Relaxed structures: Ge0.9375Sn0.0625/Si0.625Ge0.375 on Ge(001)

Each layer is strained to the substrate's lattice, and an alloy is one quasirandom cell.

A superlattice of the two layers (Ge62Si32Sn2), relaxed in r2SCAN:
96
Lattice="7.9903 0 0 0 7.9903 0 0 0 33.4616" pbc="T T T"
Ge 0.012 0.005 0.737
Ge 3.984 -0.001 0.72
Ge 4.002 3.994 0.692
Ge 7.983 3.988 0.71
Ge 2.004 3.991 2.105
Ge 5.985 3.997 2.145
Ge 5.986 7.987 2.148
Ge 2.004 0.002 2.169
Ge 2.012 2.027 3.546
Ge 5.979 1.998 3.568
Ge 1.998 5.962 3.551
Ge 5.989 5.991 3.583
Ge 0.015 2.018 4.947
Ge 3.979 2.017 5.001
Ge 0.016 5.971 4.993
Ge 3.976 5.97 4.999
Ge 0.079 0.025 6.341
Ge 7.989 3.967 6.429
Ge 3.907 7.988 6.382
Ge 3.996 3.994 6.469
Ge 1.974 0.024 7.863
Sn 6.006 0.018 7.884
Ge 1.978 3.977 7.876
Ge 6.012 3.969 7.889
Ge 1.996 2.002 9.348
Ge 6.086 5.897 9.349
Ge 1.915 5.997 9.257
Ge 5.988 2.084 9.439
Ge 0.018 2.02 10.815
Ge 3.973 2.024 10.836
Ge 0.027 5.972 10.804
Sn 3.978 5.977 10.818
Ge -0.001 0.001 12.219
Ge 4.001 0.089 12.318
Ge 0.03 3.996 12.264
Ge 3.969 3.916 12.364
Ge 1.974 0.018 13.685
Ge 6.022 0.021 13.701
Ge 6.02 3.979 13.704
Ge 1.972 3.979 13.753
Ge 1.962 1.978 15.148
Ge 6.032 2 15.149
Ge 1.987 6.013 15.121
Ge 6.006 5.995 15.114
Ge 3.991 1.988 16.517
Ge 3.996 6.004 16.524
Ge 0.008 1.99 16.61
Ge 0.002 6.003 16.573
Si 0.031 4.001 17.941
Ge 3.964 3.991 17.931
Ge 3.999 0.006 17.962
Si -0.001 7.987 17.97
Si 1.969 0 19.306
Si 6.024 0.021 19.304
Si 1.968 3.996 19.312
Ge 6.023 3.973 19.291
Si 1.98 1.991 20.634
Si 1.985 5.999 20.628
Si 6.011 1.973 20.656
Ge 6.006 6.017 20.671
Si 3.993 1.988 21.932
Si 0.004 1.989 21.998
Si 0.041 5.999 22.01
Si 3.956 5.999 21.96
Ge 3.986 0.004 23.326
Si 0.031 3.996 23.309
Ge 3.963 3.988 23.297
Si 0.008 7.986 23.337
Si 1.97 0.025 24.677
Si 1.97 3.969 24.675
Ge 6.02 4.026 24.671
Si 6.018 7.96 24.673
Si 1.98 1.993 25.999
Ge 6.011 1.971 26.029
Ge 2.008 5.997 26.022
Si 5.983 6.019 26.051
Ge 0.042 1.99 27.438
Ge 3.956 1.99 27.371
Si 4.012 6.002 27.379
Ge 7.972 6.001 27.443
Si 0.011 0.004 28.82
Si 0.03 3.993 28.792
Ge 3.965 4.02 28.758
Ge 3.983 7.967 28.786
Si 6.013 0.027 30.124
Ge 6.016 3.966 30.131
Si 1.976 4.005 30.151
Si 1.976 7.981 30.161
Si 1.994 1.997 31.47
Si 5.994 1.966 31.492
Si 1.988 5.993 31.49
Ge 6.003 6.025 31.493
Si 0.002 1.988 32.804
Si 3.992 1.988 32.795
Si 0.025 5.999 32.838
Si 3.971 6 32.812
